Relaxed point defects in PaMg2Au3O6 (P63/mcm)

Each is one defect in a periodic cell, named by the atoms that it adds and removes. Nearby atoms may have rearranged, and its site needn't be the most stable one. Unless it was free, the lattice is the bulk crystal's, which may come from another functional.

Au in place of one Pa atom (Au19Mg12O36Pa5, charge -4), loosely relaxed in r2SCAN:
72
Lattice="8.4929 4.9034 0 0 9.8068 0 0 0 12.1499" pbc="T T T"
Mg 2.747 8.224 0.004
Mg 8.492 11.542 0.01
Mg 5.75 13.124 0.005
Pa 5.664 9.807 0.071
O 1.883 3.264 1.031
O 4.726 4.912 1.034
O 1.888 6.547 1.032
O 4.676 8.089 1.003
O 7.649 9.801 1.002
O 4.668 11.525 1
O 7.406 6.79 1.062
O 2.205 9.81 1.076
O 7.376 12.778 1.092
Au 1.882 3.264 3.049
Au 7.506 6.628 3.029
Au 4.698 8.138 3.03
Au 1.994 9.818 3.037
Au 7.587 9.812 3.029
Au 4.703 11.475 3.029
Au 4.723 4.915 3.053
Au 1.893 6.544 3.053
Au 7.482 12.967 3.05
O 1.856 3.214 5.095
O 4.788 4.906 5.099
O 1.857 6.597 5.1
O 7.515 6.602 5.096
O 4.68 8.106 5.088
O 1.963 9.807 5.1
O 7.629 9.81 5.087
O 4.683 11.511 5.089
O 7.515 13.011 5.111
Mg 2.822 1.629 6.071
Mg 0.002 3.258 6.069
Pa 2.833 4.905 6.084
Mg 0.001 6.549 6.079
Mg 5.673 6.532 6.073
Mg 2.822 8.178 6.076
Pa 0.004 9.807 6.072
Pa 5.663 9.809 6.063
Mg 5.674 13.081 6.077
O 0.981 1.7 7.039
O 6.536 4.903 7.048
O 3.811 3.202 7.059
O 0.869 4.9 7.061
O 3.815 6.604 7.061
O 0.98 8.11 7.053
O 6.64 8.112 7.05
O 3.706 9.804 7.052
O 6.641 11.5 7.057
Au 1.01 1.743 9.1
Au 3.788 3.232 9.12
Au 0.906 4.897 9.12
Au 6.494 4.892 9.11
Au 3.792 6.568 9.119
Au 0.987 8.08 9.118
Au 6.6 8.163 9.098
Au 3.769 9.792 9.098
Au 6.612 11.447 9.101
O 1.121 1.934 11.055
O 3.827 3.184 11.148
O 0.849 4.907 11.147
O 6.282 4.9 11.071
O 3.819 6.621 11.146
O 1.093 7.914 11.085
O 6.608 8.16 11.117
O 3.768 9.799 11.116
O 6.615 11.448 11.118
Mg 2.745 1.587 12.145
Mg 0.006 3.167 12.141
Pa 2.833 4.902 12.077
Mg 5.749 6.486 12.146
Au 0.001 9.805 12.132

Au in place of one Pa atom (Au19Mg12O36Pa5, charge -2), loosely relaxed in r2SCAN:
72
Lattice="8.4929 4.9034 0 0 9.8068 0 0 0 12.1499" pbc="T T T"
Mg 0.003 6.644 0.002
Au 0.003 9.807 0.004
Mg 2.788 8.229 0.066
Pa 5.656 9.81 0.058
Mg 2.781 11.383 0.062
O 7.538 6.465 0.949
O 1.838 3.229 0.999
O 4.721 4.905 1.022
O 1.843 6.574 1.003
O 4.801 8.031 1.003
O 7.642 9.817 1.006
O 4.806 11.593 1.006
O 7.546 13.154 0.951
O 2.451 9.807 1.172
Au 1.85 3.228 3.037
Au 4.692 4.904 3.039
Au 7.569 6.48 2.983
Au 1.865 6.561 3.04
Au 4.759 8.106 3.031
Au 7.589 9.818 3.034
Au 4.781 11.513 3.034
Au 7.58 13.146 2.984
Au 2.099 9.819 3.102
O 7.532 6.604 5.042
O 7.538 13.012 5.042
O 1.848 3.2 5.088
O 4.767 4.903 5.077
O 1.852 6.605 5.091
O 4.688 8.116 5.082
O 1.955 9.813 5.148
O 7.63 9.81 5.079
O 4.695 11.504 5.083
Mg 5.667 6.536 6.048
Mg 5.67 13.077 6.049
Pa 0.001 0.002 6.074
Mg 2.824 1.633 6.099
Mg 0 3.256 6.072
Pa 2.823 4.9 6.08
Mg 0.001 6.55 6.075
Mg 2.827 8.174 6.099
Pa 5.674 9.808 6.068
O 6.539 4.897 6.999
O 0.957 1.699 7.107
O 3.8 3.204 7.067
O 0.864 4.899 7.069
O 3.807 6.595 7.065
O 0.963 8.106 7.106
O 6.642 8.104 7.057
O 3.728 9.807 7.07
O 6.647 11.511 7.06
Au 6.396 4.887 9.045
Au 3.714 3.194 9.115
Au 0.903 4.886 9.115
Au 3.734 6.598 9.116
Au 6.627 8.145 9.108
Au 3.802 9.8 9.108
Au 6.643 11.475 9.111
Au 0.916 1.562 9.164
Au 0.926 8.225 9.165
O 6.049 4.905 10.978
O 3.69 3.12 11.143
O 0.855 4.895 11.144
O 3.693 6.681 11.143
O 6.652 8.138 11.145
O 3.775 9.806 11.126
O 6.657 11.484 11.148
O 0.949 1.556 11.198
O 0.957 8.248 11.199
Mg -0.001 3.166 12.147
Mg 5.715 3.329 12.088
Pa 2.841 4.904 12.094
Mg 5.709 6.483 12.083
